Relaxed surfaces of Pb6SiO8 (P63mc)

Miller indices refer to the conventional cell with roughly a = 7.5 Å, c = 12.3 Å. A slab's termination, or an adsorbate's site, needn't be the most stable one. Unless it was free, the lattice is the bulk crystal's, which may come from another functional.

A (10-10) slab (32 O, 24 Pb and 4 Si atoms), relaxed in r2SCAN with the first 20 atoms held:
60
Lattice="7.5226 0 0 0 12.2695 0 0 0 27.3547" pbc="T T F"
Pb 3.761 0 11.471
O 0 5.718 11.506
O 0 10.561 11.506
Si 0 12.213 11.506
O 1.634 8.286 12.449
O 5.889 8.286 12.449
Pb 1.851 6.135 12.574
Pb 5.672 6.135 12.574
O 0 0.491 13.063
Pb 0 9.122 13.63
Pb 0 2.987 13.725
O 0 6.626 14.292
Pb 1.851 0 14.781
Pb 5.672 0 14.781
O 1.634 2.151 14.906
O 5.889 2.151 14.906
O 0 4.426 15.849
Si 0 6.078 15.849
O 0 11.853 15.849
Pb 3.761 6.135 15.884
Pb 3.761 3.516 7.275
O 3.761 5.526 8.096
Pb 1.814 0.407 8.452
Pb 5.709 0.407 8.452
O 2.217 2.549 8.59
O 5.305 2.549 8.59
O 3.761 12.125 9.226
Pb 0 6.192 9.327
O 0 8.338 9.599
Si 3.761 5.956 9.65
O 2.399 6.758 10.108
O 5.124 6.758 10.108
Pb 1.859 9.13 10.435
Pb 5.663 9.13 10.435
O 3.761 4.584 10.564
O 1.34 0.488 10.704
O 6.183 0.488 10.704
Pb 1.965 3.132 10.719
Pb 5.557 3.132 10.719
O 3.761 2.103 11.486
O 3.761 8.238 15.869
Pb 1.965 9.267 16.635
Pb 5.557 9.267 16.635
O 1.34 6.623 16.651
O 6.183 6.623 16.651
O 3.761 10.719 16.791
Pb 1.859 2.996 16.92
Pb 5.663 2.996 16.92
O 2.399 0.624 17.247
O 5.124 0.624 17.247
Si 3.761 12.091 17.705
O 0 2.203 17.756
Pb 0 0.057 18.028
O 3.761 5.991 18.129
O 2.217 8.684 18.764
O 5.305 8.684 18.764
Pb 1.814 6.542 18.902
Pb 5.709 6.542 18.902
O 3.761 11.661 19.259
Pb 3.761 9.651 20.08

A (11-20) slab (48 O, 36 Pb and 6 Si atoms), relaxed in r2SCAN with the first 38 atoms held:
90
Lattice="12.2695 0 0 0 13.0296 0 0 0 25.6438" pbc="T T F"
Pb 9.122 3.281 10.9
Pb 6.135 5.412 10.911
Pb 0 7.618 10.911
Pb 2.987 9.748 10.9
Pb 0 1.103 10.971
Pb 2.987 3.234 10.982
Pb 9.122 9.796 10.982
Pb 6.135 11.926 10.971
O 2.151 1.228 11.188
O 8.286 11.801 11.188
O 6.626 2.95 11.473
O 0.491 10.079 11.473
Pb 2.987 0.047 12.822
O 6.626 0.614 12.822
O 4.426 2.172 12.822
Si 6.078 2.172 12.822
O 11.853 2.172 12.822
O 2.151 4.058 12.822
Pb 0 4.308 12.822
Pb 6.135 8.721 12.822
O 8.286 8.971 12.822
O 5.718 10.858 12.822
O 10.561 10.858 12.822
Si 12.213 10.858 12.822
O 0.491 12.415 12.822
Pb 9.122 12.982 12.822
O 6.626 2.95 14.171
O 0.491 10.079 14.171
O 2.151 1.228 14.456
O 8.286 11.801 14.456
Pb 0 1.103 14.673
Pb 2.987 3.234 14.661
Pb 9.122 3.281 14.744
Pb 6.135 5.412 14.733
Pb 0 7.618 14.733
Pb 2.987 9.748 14.744
Pb 9.122 9.796 14.661
Pb 6.135 11.926 14.673
Pb 9.585 3.423 7.118
Pb 3.451 9.606 7.118
Pb 6.561 5.821 7.299
Pb 0.426 7.208 7.299
O 8.705 5.415 7.596
O 2.57 7.614 7.596
O 11.609 3.7 7.939
O 5.475 9.329 7.939
O 8.459 2.627 8.899
O 5.919 4.421 8.896
O 12.054 8.608 8.896
O 2.325 10.402 8.899
O 0.62 5.822 9.065
O 6.755 7.208 9.065
Pb 6.311 2.306 9.174
Pb 0.176 10.724 9.174
Si 12.048 4.413 9.317
Si 5.913 8.616 9.317
Pb 3.16 6.453 9.402
Pb 9.295 6.576 9.402
O 10.696 4.858 10.121
O 4.561 8.171 10.121
O 0.622 3.477 10.368
O 6.756 9.552 10.368
O 8.231 5.301 10.844
O 2.097 7.729 10.844
O 8.231 5.301 14.8
O 2.097 7.729 14.8
O 0.622 3.477 15.276
O 6.756 9.552 15.276
O 10.696 4.858 15.523
O 4.561 8.171 15.523
Pb 3.16 6.453 16.242
Pb 9.295 6.576 16.242
Si 12.048 4.413 16.326
Si 5.913 8.616 16.326
Pb 6.311 2.306 16.47
Pb 0.176 10.724 16.47
O 0.62 5.822 16.579
O 6.755 7.208 16.579
O 8.459 2.627 16.744
O 5.919 4.421 16.748
O 12.054 8.608 16.748
O 2.325 10.402 16.744
O 11.609 3.7 17.705
O 5.475 9.329 17.705
O 8.705 5.415 18.048
O 2.57 7.614 18.048
Pb 6.561 5.821 18.345
Pb 0.426 7.208 18.345
Pb 9.585 3.423 18.526
Pb 3.451 9.606 18.526

A (21-30) slab (80 O, 60 Pb and 10 Si atoms), relaxed in r2SCAN with the first 78 atoms held:
150
Lattice="12.2695 0 0 0 19.903 0 0 0 29.1045" pbc="T T F"
O 0.491 10.863 11.51
O 8.286 12.608 11.464
O 4.426 2.843 11.68
Si 6.078 2.843 11.68
O 11.853 2.843 11.68
Pb 6.135 12.772 11.653
O 6.626 1.314 11.974
Pb 9.122 10.678 12.045
Pb 9.122 0.664 12.099
Pb 2.987 0.757 12.081
Pb 2.987 10.647 12.135
O 0.491 0.108 12.206
Pb 0 8.553 12.527
O 5.718 18.481 12.5
O 10.561 18.481 12.5
Si 12.213 18.481 12.5
O 2.151 8.716 12.716
O 6.626 10.461 12.67
O 6.626 3.863 12.857
Pb 6.135 6.386 12.943
Pb 6.135 16.383 12.904
O 8.286 16.629 12.857
O 8.286 6.304 13.18
Pb 2.987 4.234 13.285
Pb 9.122 4.296 13.357
O 2.151 2.226 13.462
Pb 0 2.144 13.699
Pb 0 12.05 13.738
O 0.491 4.667 13.785
O 2.151 11.804 13.785
O 8.286 19.716 13.926
O 0.491 17.972 13.972
O 4.426 9.952 14.142
Si 6.078 9.952 14.142
O 11.853 9.952 14.142
Pb 6.135 19.88 14.116
O 6.626 8.422 14.436
Pb 2.987 7.866 14.543
Pb 9.122 17.786 14.507
Pb 9.122 7.772 14.561
Pb 2.987 17.755 14.597
O 0.491 7.216 14.668
O 5.718 5.687 14.963
O 10.561 5.687 14.963
Si 12.213 5.687 14.963
Pb 0 15.661 14.989
O 6.626 17.57 15.133
O 2.151 15.825 15.178
O 8.286 3.834 15.319
O 6.626 10.971 15.319
Pb 6.135 3.588 15.366
Pb 6.135 13.494 15.406
O 8.286 13.412 15.642
Pb 2.987 11.342 15.748
Pb 9.122 11.404 15.819
O 2.151 9.334 15.925
Pb 0 9.252 16.161
O 0.491 11.775 16.248
O 2.151 18.912 16.248
Pb 0 19.158 16.2
O 0.491 5.177 16.434
O 8.286 6.922 16.389
Pb 6.135 7.085 16.578
O 4.426 17.06 16.604
Si 6.078 17.06 16.604
O 11.853 17.06 16.604
O 6.626 15.53 16.899
Pb 9.122 4.991 16.97
Pb 9.122 14.881 17.024
Pb 2.987 14.974 17.006
Pb 2.987 4.96 17.059
O 0.491 14.324 17.131
O 5.718 12.795 17.425
O 10.561 12.795 17.425
Si 12.213 12.795 17.425
Pb 0 2.866 17.451
O 2.151 3.03 17.64
O 6.626 4.775 17.595
Pb 3.451 16.252 7.276
Pb 0.413 13.912 7.687
Pb 6.45 12.412 8.031
O 2.545 14.333 7.994
O 5.47 16.008 8.055
Pb 9.554 10.01 8.313
O 8.601 12.039 8.31
O 11.598 10.448 9.039
O 12.102 15.595 9.005
O 2.512 17.28 9.032
Pb 0.374 17.702 8.974
O 6.709 14.106 9.517
Si 5.882 15.546 9.54
Pb 3.72 3.511 9.725
O 0.555 12.812 9.653
Pb 9.247 13.583 9.77
O 5.849 11.378 9.9
Pb 3.042 13.434 9.963
Pb 0.128 1.317 10.19
O 2.252 1.678 10.223
O 6.28 3.346 10.17
O 8.446 9.61 10.237
Si 11.988 11.488 10.209
O 4.531 15.217 10.411
O 6.721 16.649 10.411
Pb 6.131 19.307 10.475
Pb 6.3 9.358 10.559
O 8.278 19.128 10.701
O 10.617 12.084 10.842
Pb 9.066 17.098 10.852
Pb 3.045 16.82 11.142
O 1.974 14.896 11.234
Pb 12.115 14.938 11.151
O 2.261 4.649 11.251
O 0.45 17.481 11.284
Pb 0.141 4.972 11.442
Pb 6.276 10.667 17.663
O 6.584 18.06 17.821
O 8.109 0.742 17.871
O 8.396 10.989 17.853
Pb 5.98 0.7 17.953
Pb 9.18 18.721 17.963
O 4.482 3.554 18.263
Pb 2.932 18.444 18.253
O 2.143 16.413 18.403
Pb 0.166 6.28 18.546
Pb 12.266 16.234 18.629
O 10.666 0.421 18.694
O 0.586 18.892 18.693
Si 5.853 4.15 18.895
O 2.311 6.028 18.868
O 0.146 12.292 18.934
O 8.387 13.96 18.882
Pb 6.262 14.321 18.914
Pb 9.176 2.204 19.141
O 11.984 4.261 19.205
Pb 3.113 2.055 19.334
Pb 9.855 12.127 19.38
O 6.69 2.826 19.452
Si 12.017 0.093 19.565
O 0.574 1.532 19.588
O 5.968 0.043 20.1
O 5.464 5.19 20.065
Pb 6.509 17.839 20.13
O 8.647 18.261 20.073
O 2.467 3.599 20.795
Pb 3.419 5.628 20.792
O 11.605 19.534 21.049
O 8.68 1.305 21.111
Pb 0.315 3.226 21.073
Pb 6.548 1.726 21.418
Pb 9.586 19.289 21.828
